Relaxed structures: F-43m ZnS(110) on R-3m AgScO2(01-12)

3 cells of ZnS(110) on 3 of AgScO2(01-12), with [1-1-2] along [01-1-1]; the film is strained by +3.2% and −1.8% in the plane and −0.2% along its normal. The learned potential PET-MAD placed the film on the substrate, for up to three pairs of terminations. DFT then relaxed up to 6 Å on each side of the interface, with the rest of the substrate held and the rest of the film rigid, and the same atoms of each slab alone.

The interface (21 Ag, 42 O, 30 S, 21 Sc and 30 Zn atoms), relaxed in r2SCAN+rVV10:
144
Lattice="0 6.4604 0 -9.5981 0 0 0 0 50.4" pbc="T T F"
O -6.4 3.623 7.175
O -3.201 3.623 7.175
O -0.001 3.623 7.175
Ag -6.4 1.649 7.755
Ag -3.2 1.649 7.755
Ag -0.001 1.649 7.755
Sc -7.997 4.682 7.765
Sc -4.798 4.682 7.765
Sc -1.598 4.682 7.765
O -6.399 6.079 8.2
O -3.199 6.079 8.2
O 0 6.079 8.2
O -7.998 4.469 9.778
O -4.799 4.469 9.778
O -1.599 4.469 9.778
Sc -6.399 5.757 10.284
Sc -3.2 5.757 10.284
Sc 0 5.757 10.284
Ag -7.998 2.486 10.36
Ag -4.798 2.486 10.36
Ag -1.599 2.486 10.36
O -7.997 0.5 10.895
O -4.798 0.5 10.895
O -1.599 0.5 10.895
O -6.399 5.272 12.354
O -3.199 5.272 12.354
O 0 5.272 12.354
Sc -7.998 0.061 12.945
Sc -4.799 0.061 12.945
Sc -1.6 0.061 12.945
Ag -6.399 3.292 12.945
Ag -3.199 3.292 12.945
Ag 0 3.292 12.945
O -6.399 1.311 13.536
O -3.199 1.311 13.536
O 0 1.311 13.536
O -7.998 6.064 15.009
O -4.799 6.064 15.009
O -1.6 6.064 15.009
Sc -6.399 0.854 15.6
Sc -3.199 0.854 15.6
Sc 0 0.854 15.6
Ag -7.998 4.084 15.6
Ag -4.799 4.084 15.6
Ag -1.6 4.084 15.6
O -7.998 2.103 16.191
O -4.799 2.103 16.191
O -1.6 2.103 16.191
O -6.399 0.396 17.665
O -3.199 0.396 17.665
O 0 0.396 17.665
Sc -7.998 1.646 18.256
Sc -4.799 1.646 18.256
Sc -1.6 1.646 18.256
Ag -6.399 4.876 18.256
Ag -3.199 4.876 18.256
Ag 0 4.876 18.256
O -6.399 2.896 18.846
O -3.199 2.896 18.846
O 0 2.896 18.846
O -7.96 1.167 20.304
O -4.797 1.248 20.318
O -1.643 1.177 20.309
Ag -4.815 5.726 20.832
Sc -9.585 2.33 20.919
Sc -6.406 2.464 20.917
Sc -3.214 2.474 20.894
Ag -1.579 5.65 20.875
Ag -8.02 5.652 20.938
O -1.53 3.646 21.414
O -4.827 3.756 21.408
O -8.043 3.663 21.53
O -9.588 1.901 22.927
O -6.307 2.14 22.983
O -3.292 2.169 23.039
Ag -3.215 0.169 23.337
Sc -1.609 3.319 23.415
Ag -6.443 0.136 23.452
Sc -4.777 3.622 23.457
O -3.062 4.653 23.537
Sc -8.024 3.197 23.55
Ag -0.059 6.278 23.75
O -6.57 4.635 24.068
O -0.075 4.096 24.511
S -1.167 0.746 25.996
S -7.506 2.414 26.082
Zn -6.623 4.572 26.111
Zn -0.144 2.943 26.192
S -4.319 4.616 26.17
Zn -3.316 0.162 26.404
S -7.584 5.777 27.871
Zn -0.33 6.042 27.866
Zn -6.696 1.447 27.996
S -4.349 1.48 27.983
S -1.161 3.851 28.017
Zn -3.499 3.639 28.056
S -7.542 2.593 29.844
Zn -0.292 2.682 29.848
Zn -6.744 4.777 29.83
Zn -3.487 0.453 29.897
S -1.139 0.517 29.856
S -4.378 4.765 29.89
S -4.35 1.546 31.752
Zn -6.71 1.559 31.752
Zn -3.51 3.712 31.752
S -1.151 3.699 31.752
S -7.549 5.853 31.752
Zn -0.311 5.866 31.752
Zn -3.51 0.482 33.647
S -1.151 0.469 33.647
S -7.549 2.623 33.647
Zn -0.311 2.636 33.647
Zn -6.71 4.789 33.647
S -4.35 4.776 33.647
S -4.35 1.546 35.543
Zn -6.71 1.559 35.542
Zn -3.51 3.712 35.542
S -1.151 3.699 35.543
S -7.549 5.853 35.543
Zn -0.311 5.866 35.542
Zn -3.51 0.482 37.438
S -1.151 0.469 37.438
S -7.549 2.623 37.438
Zn -0.311 2.636 37.438
Zn -6.71 4.789 37.438
S -4.35 4.776 37.438
Zn -6.7 1.553 39.306
Zn -3.501 3.707 39.306
Zn -0.301 5.86 39.306
S -4.34 1.533 39.351
S -1.14 3.687 39.351
S -7.539 5.84 39.351
S -1.153 0.465 41.211
S -7.552 2.618 41.211
S -4.352 4.772 41.211
Zn -3.516 0.479 41.301
Zn -0.317 2.632 41.301
Zn -6.716 4.786 41.301
Zn -6.467 1.259 42.681
Zn -3.267 3.412 42.681
Zn -0.068 5.566 42.681
S -4.289 1.479 43.232
S -1.09 3.633 43.232
S -7.489 5.786 43.232

The strained slab of F-43m ZnS(110) alone (30 S and 30 Zn atoms), relaxed in r2SCAN+rVV10:
60
Lattice="0 6.4604 0 -9.5981 0 0 0 0 30.72" pbc="T T F"
S -1.092 0.408 6.723
S -7.491 2.562 6.724
S -4.291 4.715 6.722
Zn -3.266 0.185 7.273
Zn -0.068 2.338 7.276
Zn -6.466 4.492 7.273
S -4.353 1.544 8.746
Zn -6.715 1.559 8.655
Zn -3.516 3.713 8.654
S -1.154 3.698 8.748
S -7.552 5.852 8.747
Zn -0.317 5.866 8.654
Zn -3.502 0.475 10.648
S -1.144 0.456 10.608
S -7.542 2.61 10.609
Zn -0.303 2.628 10.649
Zn -6.701 4.782 10.648
S -4.343 4.763 10.608
S -4.356 1.544 12.518
Zn -6.716 1.558 12.518
Zn -3.517 3.711 12.518
S -1.157 3.698 12.518
S -7.556 5.851 12.518
Zn -0.317 5.865 12.518
Zn -3.517 0.481 14.413
S -1.157 0.468 14.414
S -7.556 2.621 14.414
Zn -0.317 2.634 14.413
Zn -6.716 4.788 14.413
S -4.356 4.775 14.414
S -4.356 1.544 16.309
Zn -6.716 1.558 16.309
Zn -3.517 3.711 16.309
S -1.157 3.698 16.309
S -7.556 5.851 16.309
Zn -0.317 5.865 16.309
Zn -3.517 0.481 18.204
S -1.157 0.468 18.204
S -7.556 2.621 18.204
Zn -0.317 2.634 18.204
Zn -6.716 4.788 18.204
S -4.356 4.775 18.204
S -4.346 1.532 20.117
Zn -6.706 1.552 20.072
Zn -3.507 3.705 20.072
S -1.146 3.686 20.117
S -7.545 5.839 20.117
Zn -0.307 5.859 20.072
S -1.159 0.464 21.978
S -7.558 2.617 21.978
S -4.358 4.771 21.978
Zn -3.522 0.477 22.067
Zn -0.323 2.631 22.067
Zn -6.722 4.784 22.067
Zn -6.473 1.258 23.447
Zn -3.273 3.411 23.447
Zn -0.074 5.564 23.447
S -4.295 1.478 23.998
S -1.096 3.631 23.998
S -7.495 5.785 23.998
